Relaxed crystal structures

CuFeI4 (I-4), relaxed in r2SCAN+U:
{"group": "I-4", "cell": {"a": 6.243, "c": 11.528}, "sites": [["Cu", "2a", 0, 0, 0], ["Fe", "2c", 0, 0.5, 0.25], ["I", "8g", 0.2372, 0.2541, 0.1239]]}

FeI2 (C2/m), relaxed in r2SCAN+U:
{"group": "C2/m", "cell": {"a": 7.001, "b": 4.165, "c": 7.083, "beta": 90.86}, "sites": [["Fe", "2a", 0, 0, 0], ["I", "4i", 0.3323, 0, 0.2294]]}

FeNbI6 (C2), relaxed in r2SCAN+U:
{"group": "C2", "cell": {"a": 7.067, "b": 12.693, "c": 6.997, "beta": 90.97}, "sites": [["Fe", "2a", 0, 0, 0], ["Nb", "2a", 0, 0.3211, 0], ["I", "4c", 0.1491, 0.1651, 0.7691], ["I", "4c", 0.1768, 0.4835, 0.7709], ["I", "4c", 0.1838, 0.8383, 0.764]]}

FeNbI6 (P-31m), relaxed in r2SCAN+U:
{"group": "P-31m", "cell": {"a": 7.364, "c": 6.719}, "sites": [["Fe", "1a", 0, 0, 0], ["Nb", "1b", 0, 0, 0.5], ["I", "6k", 0.3095, 0, 0.2541]]}

FeNbI7 (Cm), relaxed in r2SCAN+U:
{"group": "Cm", "cell": {"a": 14.11, "b": 8.1, "c": 7.11, "beta": 90.5}, "sites": [["Fe", "2a", 0, 0, 0], ["Nb", "2a", 0.3366, 0, 0.8826], ["I", "2a", 0.0075, 0, 0.6385], ["I", "2a", 0.1801, 0, 0.1535], ["I", "2a", 0.5004, 0, 0.7092], ["I", "4b", 0.2579, 0.2445, 0.6963], ["I", "4b", 0.4155, 0.2364, 0.1645]]}

FeRuI6 (P-31m), relaxed in r2SCAN+U:
{"group": "P-31m", "cell": {"a": 7.222, "c": 6.696}, "sites": [["Fe", "1a", 0, 0, 0], ["Ru", "1b", 0, 0, 0.5], ["I", "6k", 0.3014, 0, 0.2575]]}

FeNbI6 (C2), relaxed in r2SCAN+U:
{"group": "C2", "cell": {"a": 7.084, "b": 12.115, "c": 6.445, "beta": 90.64}, "sites": [["Fe", "2a", 0, 0, 0], ["Nb", "2b", 0, 0.6634, 0.5], ["I", "4c", 0.1599, 0.5016, 0.2506], ["I", "4c", 0.1657, 0.8303, 0.2547], ["I", "4c", 0.1705, 0.1683, 0.25]]}

Cu2FeI4 (I-42m), relaxed in r2SCAN+U:
{"group": "I-42m", "cell": {"a": 6.069, "c": 12.131}, "sites": [["Fe", "2a", 0, 0, 0], ["Cu", "4d", 0, 0.5, 0.25], ["I", "8i", 0.2542, 0.2542, 0.127]]}
